Relaxed structures from a DFT study of interstitial W in B4C (Cm)

They can include metastable forms and reference structures, such as a clean host or a free molecule. Learned potentials proposed many of the starting structures, and made any amorphous part.

A periodic cell (B96C24W, charge +2), relaxed in r2SCAN with forces of up to 0.19 eV/Å left:
121
Lattice="-4.8622 0 8.8409 -8.7521 -5.594 -0.0004 8.7521 -5.594 0.0004" pbc="T T T"
B 4.368 -2.798 0.001
B 0.904 -9.729 0.515
B 0.906 -7.052 0.514
B -3.501 -6.958 0.523
B 5.362 -6.941 0.486
B -3.384 -4.244 0.482
B 0.905 -4.206 0.537
B 5.254 -4.229 0.523
W -1.291 -2.8 0.515
B 0.908 -1.386 0.536
B -1.991 -9.286 1.343
B -1.99 -7.499 1.34
B -6.341 -6.488 1.349
B 2.41 -6.508 1.33
B -6.342 -4.681 1.328
B 2.412 -4.702 1.348
B -0.537 -10.222 1.417
B -4.936 -7.483 1.432
B 3.828 -7.497 1.423
B -0.537 -6.558 1.418
B -4.926 -3.689 1.424
B 3.817 -3.702 1.434
B -0.481 -4.811 1.497
B -0.48 -0.778 1.498
B -2.032 -4.173 1.672
B -2.029 -1.419 1.669
B 0.976 -9.747 2.264
B -7.758 -6.992 2.298
B -3.428 -6.983 2.274
B 0.976 -7.033 2.263
B 5.261 -6.902 2.336
B -3.495 -4.283 2.336
B 0.993 -4.194 2.3
B 5.326 -4.205 2.274
B -2.549 -8.39 2.79
B -6.892 -5.571 2.785
B 1.86 -5.614 2.784
B -2.451 -2.793 2.753
B -4.351 -8.391 2.903
B -8.668 -5.559 2.939
B 0.083 -5.627 2.938
B -4.351 -2.795 2.875
C 1.087 -8.39 3.075
C 1.076 -2.796 3.09
C -3.329 -5.66 3.152
C 5.419 -5.526 3.154
B -0.257 -8.39 3.57
B -4.656 -5.651 3.617
B 4.092 -5.539 3.617
B -0.238 -2.796 3.659
C -1.596 -8.39 4.074
C -5.994 -5.604 4.081
C 2.755 -5.584 4.082
C -1.594 -2.797 4.103
B -2.424 -11.178 4.426
C -5.077 -8.391 4.394
B 1.97 -8.393 4.364
C -9.446 -5.587 4.394
B -2.422 -5.605 4.426
C -0.691 -5.599 4.397
C -5.059 -2.795 4.357
B 1.947 -2.798 4.421
B -1.558 -9.745 4.94
B -5.949 -6.955 4.947
B -1.555 -7.037 4.938
B 2.841 -6.95 4.894
B -5.909 -4.239 4.892
B -1.561 -4.162 4.949
B 2.806 -4.233 4.947
B -1.559 -1.432 4.949
B -0.051 -6.493 5.746
B -8.803 -4.697 5.745
B -4.418 -3.712 5.735
B -4.417 -1.885 5.732
B -4.43 -9.294 5.764
B -4.43 -7.493 5.761
B 1.386 -7.452 5.752
B -8.805 -6.497 5.766
B -2.998 -4.693 5.849
B -0.052 -4.695 5.764
B -7.366 -3.737 5.75
B -3.002 -10.279 5.85
B -7.389 -7.483 5.851
B -3.002 -6.503 5.851
B 1.364 -3.704 5.854
B -2.997 -0.9 5.85
B 2.889 -6.944 6.63
B -5.861 -4.245 6.628
B -1.488 -9.766 6.679
B -5.871 -6.971 6.689
B -1.487 -7.017 6.679
B -1.493 -4.174 6.697
B 2.881 -4.218 6.69
B -1.494 -1.421 6.696
B -6.879 -2.797 7.117
B -4.995 -2.797 7.143
B -5.012 -8.391 7.21
B -9.36 -5.589 7.205
B -0.608 -5.598 7.205
B -6.799 -8.391 7.323
B -11.15 -5.587 7.313
B -2.4 -5.601 7.312
C -1.456 -8.391 7.479
C -5.724 -5.584 7.511
C 3.027 -5.605 7.512
C -1.395 -2.798 7.533
B -2.79 -8.388 7.934
B -7.077 -5.65 7.96
B 1.673 -5.542 7.962
B -2.739 -2.798 8.014
C -7.827 -2.798 8.395
C -4.083 -8.39 8.502
C -8.405 -5.613 8.486
C 0.344 -5.575 8.488
C -4.09 -2.796 8.514
B -4.835 -11.14 8.823
C -7.513 -8.39 8.81
B -0.565 -8.391 8.755
C -11.865 -5.569 8.801
B -4.835 -5.643 8.822
C -3.114 -5.616 8.801

A periodic cell (B96C24W, charge +1, net moment 1 μB), relaxed in r2SCAN with forces of up to 0.26 eV/Å left:
121
Lattice="-4.8622 0 8.8409 -8.7521 -5.594 -0.0004 8.7521 -5.594 0.0004" pbc="T T T"
B -4.371 -8.385 0.008
B 0.01 -5.602 0.009
B 0.874 -9.747 0.517
B 0.88 -7.035 0.528
B -3.504 -6.95 0.531
B 5.281 -6.935 0.453
B -3.522 -4.229 0.48
B 0.883 -4.156 0.53
B 5.26 -4.224 0.523
B 0.888 -1.419 0.534
B -1.992 -9.289 1.344
B -1.988 -7.49 1.345
B 3.806 -7.414 1.289
B 2.379 -6.474 1.33
B -6.374 -4.692 1.329
B 2.389 -4.684 1.346
B -4.963 -3.688 1.348
B -1.984 -3.689 1.284
B -1.983 -1.867 1.287
B -0.572 -10.276 1.416
B -4.943 -7.475 1.441
B -6.36 -6.486 1.353
B -0.563 -6.5 1.439
B -0.565 -4.684 1.422
B 3.811 -3.698 1.433
B -0.563 -0.894 1.413
B 5.332 -6.92 2.188
B -3.412 -4.237 2.178
B 0.94 -9.765 2.263
B -3.421 -6.966 2.276
B 0.956 -7.016 2.273
B 0.947 -4.167 2.274
B 5.318 -4.208 2.272
B 0.943 -1.413 2.27
B -2.496 -2.75 2.675
B -4.579 -2.597 2.707
B -2.557 -8.389 2.79
B -6.941 -5.592 2.796
B 1.827 -5.585 2.79
B -4.354 -8.376 2.905
B -8.733 -5.593 2.885
B 0.036 -5.599 2.901
C 1.03 -8.39 3.083
C -3.312 -5.595 3.09
C 5.432 -5.598 3.079
C 1.086 -2.788 3.099
B -0.259 -2.844 3.538
B -0.306 -8.417 3.551
B 4.089 -5.568 3.577
B -4.658 -5.352 3.701
C -1.624 -8.415 4.09
C -6.043 -5.621 4.089
C 2.751 -5.542 4.09
C -1.59 -2.8 4.073
C -5.265 -2.528 4.115
B -6.803 -8.382 4.426
C -5.069 -8.378 4.396
B 1.892 -8.384 4.409
B -2.383 -5.667 4.428
C -9.449 -5.605 4.378
C -0.67 -5.619 4.404
W -3.606 -3.654 4.385
B -2.444 -0.017 4.403
B -1.563 -9.778 4.933
B -5.937 -6.951 4.941
B 2.758 -6.906 4.923
B 2.825 -4.205 4.945
B -1.53 -1.422 4.936
B -1.527 -7.08 4.957
B -5.901 -4.283 4.963
B -1.459 -4.21 4.992
B -8.793 -4.713 5.745
B -3.005 -10.294 5.842
B -4.417 -9.292 5.762
B -4.419 -7.498 5.762
B 1.379 -7.482 5.847
B -8.788 -6.507 5.765
B -0.025 -6.519 5.78
B 0.008 -4.717 5.788
B -7.364 -3.716 5.837
B -4.419 -1.955 5.759
B -3.003 -0.922 5.848
B -7.369 -7.491 5.862
B -2.957 -6.574 5.876
B 1.398 -3.704 5.864
B -2.919 -4.821 6.054
B -4.441 -3.875 6.17
B -1.45 -7.054 6.699
B -5.858 -6.979 6.696
B -10.233 -4.195 6.67
B -1.405 -4.204 6.746
B 2.911 -4.22 6.69
B -5.817 -1.379 6.667
B -1.484 -1.441 6.685
B -5.948 -4.237 6.795
B -4.975 -8.393 7.212
B -9.367 -5.609 7.198
B -0.552 -5.618 7.224
B -6.773 -8.4 7.332
B -11.16 -5.604 7.317
B -6.805 -2.787 7.327
B -5.053 -2.804 7.317
B -2.344 -5.646 7.395
C -1.347 -8.422 7.484
C 3.063 -5.606 7.491
C -1.356 -2.812 7.526
C -5.753 -5.64 7.566
B -2.688 -8.412 7.98
B -7.095 -5.632 8.018
B 1.726 -5.573 7.967
B -2.696 -2.782 8.027
C -4.022 -8.386 8.499
C -8.439 -5.596 8.494
C 0.395 -5.57 8.485
C -4.037 -2.781 8.536
C -7.5 -8.388 8.817
B -0.476 -8.386 8.777
B -13.601 -5.59 8.826
C -11.877 -5.592 8.81
C -3.119 -5.596 8.832
C -7.515 -2.775 8.776

A periodic cell (B96C24W, charge +3, net moment 1 μB), relaxed in r2SCAN with forces of up to 0.26 eV/Å left:
121
Lattice="-4.8622 0 8.8409 -8.7521 -5.594 -0.0004 8.7521 -5.594 0.0004" pbc="T T T"
B 0.905 -9.723 0.512
B -3.506 -6.957 0.523
B 0.889 -7.047 0.513
B 5.333 -6.938 0.481
B -3.402 -4.243 0.488
B 0.9 -4.202 0.539
B 5.254 -4.222 0.508
B 0.901 -1.383 0.541
W -1.294 -2.732 0.569
B -1.982 -9.266 1.324
B -1.992 -7.489 1.34
B 2.388 -6.504 1.317
B -6.353 -4.692 1.324
B 2.41 -4.702 1.34
B -0.538 -10.206 1.412
B -4.939 -7.494 1.436
B 3.781 -7.515 1.414
B -6.347 -6.498 1.355
B -0.544 -6.546 1.426
B -4.946 -3.703 1.423
B 3.817 -3.711 1.429
B -0.479 -4.792 1.502
B -0.481 -0.757 1.506
B -2.031 -4.149 1.682
B -2.075 -1.288 1.77
B -3.411 -9.797 2.254
B 0.976 -9.744 2.267
B -7.762 -6.994 2.309
B -3.43 -6.988 2.274
B 0.974 -7.028 2.267
B 5.168 -6.979 2.321
B -3.507 -4.293 2.331
B 1.002 -4.19 2.305
B -2.543 -8.389 2.79
B -6.888 -5.573 2.79
B 1.882 -5.612 2.784
B -2.473 -2.801 2.776
B -4.344 -8.401 2.913
B 0.091 -5.621 2.95
B -4.383 -2.834 2.893
B -8.662 -5.557 2.956
C 1.092 -8.387 3.077
C -3.326 -5.661 3.143
C 5.573 -5.566 3.061
C 1.073 -2.796 3.094
B 4.194 -5.618 3.467
B -0.252 -8.386 3.571
B -4.653 -5.656 3.628
B -0.235 -2.805 3.679
C 2.866 -5.592 4.036
C -1.593 -8.392 4.071
C -5.993 -5.601 4.087
C -1.601 -2.797 4.106
C -5.069 -8.396 4.394
B 1.967 -8.39 4.372
B -11.151 -5.596 4.426
C -9.425 -5.586 4.409
B -2.422 -5.606 4.425
C -0.691 -5.599 4.4
C -5.065 -2.811 4.376
B 1.956 -2.806 4.416
B -1.553 -9.744 4.937
B -5.943 -6.96 4.946
B -1.554 -7.038 4.937
B 2.862 -6.947 4.884
B -5.92 -4.242 4.909
B 2.839 -4.244 4.923
B -1.566 -4.163 4.954
B -1.551 -1.44 4.959
B 1.391 -7.436 5.75
B -0.051 -6.49 5.746
B -4.414 -1.894 5.739
B -3.006 -10.281 5.832
B -4.423 -9.292 5.759
B -7.381 -7.491 5.848
B -4.425 -7.493 5.761
B -8.797 -6.503 5.773
B -3.001 -6.506 5.849
B -8.801 -4.695 5.753
B -0.053 -4.693 5.763
B -7.373 -3.726 5.766
B -4.423 -3.721 5.751
B 1.376 -3.719 5.839
B -2.999 -0.907 5.845
B -3.002 -4.697 5.851
B 2.895 -6.935 6.627
B -5.871 -4.245 6.643
B -1.494 -9.771 6.673
B -5.867 -6.972 6.687
B -1.486 -7.018 6.676
B -1.5 -4.173 6.699
B 2.889 -4.223 6.678
B -1.496 -1.423 6.701
B -6.875 -2.778 7.135
B -5.008 -8.392 7.205
B -9.365 -5.59 7.209
B -0.614 -5.596 7.205
B -5.007 -2.796 7.158
B -6.793 -8.396 7.314
B -11.159 -5.591 7.306
B -2.405 -5.603 7.311
C -1.455 -8.397 7.472
C -5.734 -5.587 7.516
C 3.027 -5.602 7.512
C -1.412 -2.799 7.538
B -2.794 -8.381 7.923
B 1.667 -5.531 7.944
B -7.088 -5.657 7.956
B -2.757 -2.797 8.025
C -7.826 -2.77 8.425
C -4.083 -8.385 8.503
C -8.414 -5.604 8.495
C 0.34 -5.575 8.489
C -4.111 -2.789 8.53
B -0.579 -8.407 8.75
B -4.839 -11.129 8.819
C -7.513 -8.386 8.8
C -11.875 -5.57 8.798
B -4.847 -5.636 8.825
C -3.125 -5.613 8.796
B -0.499 -2.797 8.837

A periodic cell (B96C24W, charge -4), relaxed in r2SCAN with forces of up to 0.19 eV/Å left:
121
Lattice="-4.8622 0 8.8409 -8.7521 -5.594 -0.0004 8.7521 -5.594 0.0004" pbc="T T T"
B -0.02 -5.603 0.002
B 8.726 -5.602 0.002
B 4.375 -2.812 0.019
B 4.067 -8.472 0.1
B 5.148 -6.984 0.441
B -3.506 -6.996 0.537
B 0.872 -7.02 0.528
B 0.861 -4.162 0.528
B 5.236 -4.243 0.517
B 0.878 -1.43 0.548
B 0.842 -9.769 0.556
B -3.623 -4.349 0.599
B 2.375 -4.692 1.347
B -0.585 -10.303 1.449
B -1.997 -9.316 1.354
B -1.985 -7.515 1.353
B -6.37 -6.508 1.384
B -0.571 -6.511 1.436
B 2.367 -6.475 1.359
B -6.416 -4.731 1.401
B -0.593 -4.712 1.445
B -2.059 -3.823 1.388
B 3.808 -3.71 1.449
B -1.912 -1.966 1.372
B -4.938 -7.505 1.461
B 3.764 -7.498 1.46
B -5.033 -3.787 1.521
B -0.554 -0.918 1.512
B 0.932 -7.009 2.247
B -3.442 -1.422 2.232
B 0.924 -9.75 2.299
B -3.419 -7.013 2.292
B -3.47 -4.29 2.286
B 0.93 -4.171 2.273
B 5.327 -4.241 2.273
B 0.955 -1.421 2.3
B -2.571 -2.854 2.749
B -2.488 -8.419 2.81
B -6.947 -5.596 2.828
B 1.804 -5.582 2.785
B -4.329 -8.417 2.923
B -8.735 -5.597 2.921
B 0.025 -5.609 2.899
B -4.375 -2.84 2.894
C 1.097 -8.332 3.006
C -3.313 -5.662 3.135
C 5.425 -5.635 3.074
C 1.068 -2.799 3.12
B 4.087 -5.624 3.544
B -0.299 -2.815 3.523
B -4.65 -5.552 3.602
B 0.009 -8.646 3.995
C -1.527 -8.452 4.09
C -5.992 -5.583 4.111
C 2.759 -5.568 4.068
C -1.627 -2.834 4.057
B 2.043 -8.342 4.256
B -6.806 -8.389 4.44
C -5.07 -8.394 4.41
C -9.51 -5.668 4.368
B -2.411 -5.636 4.418
C -0.688 -5.605 4.391
C -5.011 -2.832 4.363
B -2.473 -0.045 4.392
B -1.708 -9.775 4.925
B -1.517 -7.079 4.939
B 2.815 -6.945 4.913
B -1.56 -4.181 4.928
B -1.562 -1.476 4.916
B -5.928 -6.948 4.969
B -6.018 -4.211 4.984
B 2.813 -4.228 4.963
B -7.746 -3.61 5.297
B -8.895 -4.765 5.626
B -4.417 -3.714 5.721
B -4.331 -1.903 5.676
B -3.068 -10.349 5.834
B -4.45 -9.307 5.785
B -4.419 -7.498 5.778
B 1.425 -7.482 5.844
B -8.826 -6.546 5.754
B -2.987 -6.515 5.844
B -0.013 -6.468 5.777
B -3.002 -4.712 5.826
B -0.044 -4.691 5.762
B -2.986 -0.95 5.808
B -7.37 -7.481 5.867
B 1.377 -3.695 5.872
B -1.57 -9.824 6.633
B 3.154 -6.85 6.594
B -1.491 -6.996 6.676
B -5.849 -6.937 6.728
B -1.488 -4.185 6.679
B 2.877 -4.21 6.733
B -1.504 -1.453 6.673
B -5.787 -4.162 6.785
B -4.754 -2.765 7.126
B -4.968 -8.385 7.227
B -9.377 -5.645 7.214
B -0.59 -5.579 7.224
B -6.778 -8.381 7.343
B -11.184 -5.63 7.318
B -2.406 -5.598 7.313
C -1.458 -8.415 7.398
W -8.113 -3.434 7.405
B -6.368 -2.494 7.404
C -5.718 -5.579 7.54
C 2.999 -5.559 7.511
C -1.33 -2.816 7.504
B -7.129 -5.221 7.934
B -2.655 -2.793 8.005
B 1.691 -6.06 8.146
B -2.636 -8.435 8.173
C -4.033 -8.402 8.538
C -8.456 -5.703 8.519
C 0.298 -5.554 8.525
C -3.967 -2.787 8.54
C -7.052 -1.955 8.656
C -7.501 -8.405 8.834
C -11.896 -5.616 8.837
C -3.134 -5.585 8.815

A periodic cell (B252C63W, charge +2), relaxed in r2SCAN with forces of up to 0.24 eV/Å left:
316
Lattice="1.4589 0 13.2618 -10.6971 -8.391 -4.4211 10.6971 -8.391 4.4211" pbc="T T T"
B -8.287 -9.283 -3.065
B -8.289 -7.476 -3.082
B -5.365 -9.765 -2.151
B -5.365 -7.015 -2.155
B -4.492 -11.188 -1.636
B -8.826 -8.363 -1.622
B -4.498 -5.587 -1.644
B -6.285 -11.188 -1.517
B -6.293 -5.593 -1.528
C -5.226 -8.389 -1.332
B -2.208 -11.188 -0.85
B -2.22 -5.655 -0.88
B -6.558 -8.381 -0.836
C -3.547 -5.613 -0.352
C -2.978 -2.797 -0.443
C -3.547 -11.188 -0.346
C -7.896 -8.381 -0.332
C -2.637 -13.979 -0.022
B -4.368 -8.394 -0.003
C -2.637 -8.396 -0.022
B 0.912 -15.309 0.517
B 0.877 -12.617 0.523
B -3.5 -12.543 0.519
B -3.5 -9.833 0.519
B 0.877 -9.759 0.522
B -7.868 -9.748 0.518
B 0.913 -7.067 0.517
B -7.869 -7.022 0.525
B -3.499 -6.963 0.529
B -3.402 -4.247 0.489
B 0.9 -4.21 0.545
W -1.305 -2.8 0.52
B 0.901 -1.385 0.545
B -1.994 -13.073 1.344
B 2.385 -12.089 1.347
B -6.362 -10.289 1.334
B 2.384 -10.286 1.347
B -1.994 -9.302 1.343
B -6.362 -6.488 1.345
B 2.409 -6.509 1.339
B -0.534 -15.805 1.423
B -1.99 -14.867 1.351
B -0.571 -12.095 1.428
B -0.572 -10.281 1.428
B -4.943 -9.306 1.424
B -4.945 -7.49 1.432
B -1.99 -7.508 1.351
B -0.533 -6.572 1.423
B 2.41 -4.702 1.356
B -0.488 -4.819 1.506
B -0.488 -0.775 1.506
B -2.044 -4.178 1.682
B 0.981 -15.329 2.277
B -3.433 -12.553 2.27
B 0.943 -12.606 2.271
B 5.312 -12.564 2.251
B -7.795 -9.764 2.263
B -3.432 -9.823 2.269
B 0.942 -9.77 2.271
B 5.313 -9.811 2.251
B -7.801 -7.013 2.27
B -3.435 -6.993 2.28
B 0.982 -7.047 2.277
B 5.331 -6.969 2.266
B -3.512 -4.287 2.349
B 0.993 -4.2 2.308
B 5.332 -4.22 2.27
B 0.993 -1.394 2.308
B -2.555 -13.968 2.792
B 1.801 -11.188 2.792
B -2.555 -8.407 2.792
B 6.199 -8.398 2.777
B 1.871 -5.622 2.799
B -2.466 -2.796 2.76
B 0.012 -11.188 2.899
B -4.355 -8.408 2.9
B 4.404 -8.392 2.893
B 0.089 -5.638 2.945
C 1.081 -13.971 3.104
C -3.303 -11.188 3.1
C 5.326 -11.187 3.059
C -7.66 -8.392 3.088
C 1.081 -8.405 3.105
C 5.471 -5.595 3.09
C 1.073 -2.797 3.096
C -3.361 -5.669 3.165
B 3.994 -11.187 3.541
B -9.007 -8.364 3.54
B 8.478 -8.33 3.541
B -0.264 -13.96 3.584
B -4.644 -11.188 3.578
B -0.263 -8.415 3.584
B -4.692 -5.642 3.642
B 4.139 -5.603 3.585
B -0.239 -2.796 3.668
C -1.605 -13.975 4.08
C -5.986 -11.188 4.08
C 2.702 -11.188 4.111
C -1.605 -8.401 4.08
C 7.15 -8.371 4.069
C -6.033 -5.592 4.099
C 2.801 -5.604 4.089
C -1.597 -2.796 4.102
B 6.223 -11.187 4.338
B 1.948 -13.981 4.425
C 3.682 -13.978 4.392
B -2.434 -11.188 4.421
C -0.702 -11.188 4.397
B -6.807 -8.394 4.417
C -5.077 -8.399 4.395
B 1.948 -8.395 4.425
C 3.682 -8.397 4.392
B -2.431 -5.619 4.432
C -0.69 -5.617 4.398
B 6.329 -5.591 4.418
B 1.958 -2.797 4.419
C 3.687 -2.797 4.389
B -1.559 -12.62 4.947
B -5.937 -9.832 4.944
B -1.56 -9.756 4.947
B 7.294 -9.737 4.911
B -5.947 -6.959 4.949
B -1.556 -7.049 4.949
B 2.828 -6.963 4.946
B -1.56 -4.175 4.941
B 2.829 -4.237 4.939
B 2.806 -12.549 4.954
B 2.806 -9.827 4.954
B 7.198 -7.021 4.951
B -0.048 -15.87 5.763
B 4.325 -13.081 5.76
B -0.05 -12.088 5.767
B -0.051 -10.287 5.767
B -4.428 -9.298 5.765
B 4.325 -9.294 5.761
B -4.427 -7.497 5.762
B 4.334 -7.495 5.766
B -0.047 -6.505 5.763
B -3.003 -4.696 5.849
B -0.045 -4.703 5.756
B 5.753 -4.679 5.846
B 1.382 -3.71 5.845
B 4.335 -3.695 5.755
B 1.382 -1.884 5.845
B -0.044 -0.89 5.757
B 1.378 -14.894 5.852
B 1.368 -13.081 5.859
B -3.004 -12.096 5.855
B 5.747 -12.083 5.854
B -3.005 -10.281 5.855
B 5.746 -10.293 5.855
B -7.377 -9.297 5.85
B 1.369 -9.296 5.86
B -7.383 -7.485 5.853
B 1.377 -7.482 5.852
B -2.998 -6.516 5.862
B 5.752 -6.495 5.854
B 8.652 -9.807 6.102
B -1.487 -12.609 6.695
B 2.886 -12.559 6.697
B -5.873 -9.815 6.697
B -1.488 -9.767 6.695
B 2.887 -9.816 6.697
B -5.861 -6.97 6.689
B -1.482 -7.025 6.697
B 2.895 -6.971 6.691
B 7.262 -6.992 6.702
B -1.485 -4.18 6.678
B 2.903 -4.221 6.684
B 7.185 -9.697 6.77
B 3.757 -13.98 7.211
B -0.613 -11.188 7.213
B -4.987 -8.394 7.209
B 3.757 -8.395 7.211
B -0.607 -5.601 7.2
B 3.776 -2.796 7.202
B 1.966 -13.986 7.324
B -2.41 -11.188 7.322
B 6.312 -11.188 7.313
B -6.78 -8.387 7.317
B 1.965 -8.391 7.324
B -2.403 -5.599 7.321
B 6.341 -5.577 7.322
B 1.989 -2.797 7.303
B 10.784 -8.348 7.366
C -1.353 -13.981 7.522
C -5.778 -11.188 7.538
C 3.013 -11.188 7.523
C -1.354 -8.394 7.522
C -5.723 -5.597 7.508
C 3.037 -5.592 7.509
C -1.354 -2.797 7.479
C 7.337 -8.316 7.586
B 1.669 -11.188 7.997
B -2.698 -8.399 7.992
B 1.69 -5.62 7.961
B 6.005 -8.344 8.061
C 0.333 -11.188 8.504
C -4.038 -8.395 8.496
C 4.664 -8.392 8.52
C 0.354 -5.613 8.473
B -0.484 -13.982 8.839
C 1.249 -13.983 8.817
B -4.869 -11.188 8.842
C -3.133 -11.188 8.809
B 3.88 -11.188 8.844
C 5.616 -11.187 8.815
C -7.493 -8.368 8.81
B -0.484 -8.394 8.839
C 1.248 -8.391 8.817
C 10.007 -8.367 8.819
B -4.859 -5.6 8.828
C -3.13 -5.598 8.804
B 3.89 -5.591 8.838
C 5.62 -5.586 8.816
B -0.463 -2.797 8.77
C 1.263 -2.797 8.777
B 8.266 -8.366 8.853
B -3.993 -4.159 9.346
B 0.412 -4.245 9.3
B 0.413 -1.349 9.3
B 0.391 -15.417 9.36
B -3.985 -12.623 9.36
B 4.75 -12.623 9.37
B 0.387 -12.547 9.365
B -3.986 -9.753 9.361
B 0.387 -9.828 9.365
B 4.75 -9.752 9.37
B 9.138 -9.809 9.362
B -3.982 -7.034 9.356
B 0.39 -6.959 9.359
B 4.751 -7.025 9.37
B 9.141 -6.936 9.371
B 4.76 -4.153 9.365
B 1.898 -14.883 10.184
B 1.895 -13.083 10.184
B -2.476 -12.087 10.178
B 6.272 -12.09 10.179
B -2.476 -10.288 10.178
B 6.271 -10.284 10.18
B 1.896 -9.291 10.184
B 1.897 -7.492 10.184
B -2.475 -6.493 10.174
B 6.271 -6.487 10.183
B -2.485 -4.696 10.153
B 6.268 -4.686 10.187
B -1.046 -3.74 10.16
B 1.899 -3.709 10.153
B -1.046 -1.855 10.16
B 1.899 -1.885 10.154
B -1.055 -14.894 10.27
B -1.056 -13.077 10.272
B 3.315 -12.094 10.28
B -5.42 -10.281 10.276
B 3.314 -10.282 10.28
B -1.055 -9.3 10.272
B 7.695 -9.289 10.27
B -1.055 -7.482 10.27
B 7.698 -7.469 10.283
B -5.416 -6.504 10.262
B 3.315 -6.5 10.273
B 3.319 -4.688 10.271
B 0.456 -4.247 11.045
B 0.455 -1.348 11.045
B 0.46 -15.402 11.11
B 0.46 -12.56 11.113
B 4.837 -12.609 11.113
B 0.461 -9.816 11.112
B 4.836 -9.767 11.113
B 9.212 -9.805 11.099
B 0.459 -6.974 11.11
B 4.836 -7.014 11.111
B 9.214 -6.96 11.118
B 4.824 -4.17 11.117
B -0.568 -2.798 11.533
B 1.337 -13.981 11.63
B 5.713 -11.188 11.625
B 1.336 -8.394 11.63
B 10.089 -8.383 11.622
B 5.71 -5.59 11.63
B 1.316 -2.798 11.563
B -0.46 -13.981 11.747
B 3.915 -11.188 11.749
B -0.46 -8.395 11.746
B 8.294 -8.386 11.742
B 3.917 -5.598 11.737
C 0.594 -11.188 11.938
C 4.974 -8.387 11.929
C 0.594 -5.584 11.936
B 3.632 -13.961 12.396
B 8.002 -11.188 12.39
B 3.632 -8.414 12.396
B 7.999 -5.585 12.413
B 3.575 -2.794 12.441
C 2.297 -13.966 12.911
C 6.667 -11.188 12.909
C 2.297 -8.41 12.911
C 11.051 -8.371 12.895
C 6.659 -5.589 12.918
C 2.223 -2.797 12.94
C 3.198 -11.188 13.243
B 5.838 -8.385 13.249
C 7.567 -8.386 13.225
C 3.204 -5.616 13.231
B 1.484 -16.727 13.251
B 1.461 -11.188 13.258
B 1.484 -5.65 13.251
B 6.704 -9.825 13.767
B 6.715 -6.951 13.777
B 8.212 -9.288 14.575
B 8.221 -7.491 14.595
B 5.263 -13.085 14.68
B 5.264 -9.29 14.68
B 5.28 -7.482 14.683
B 5.277 -3.704 14.697
C 11.291 -8.401 16.357
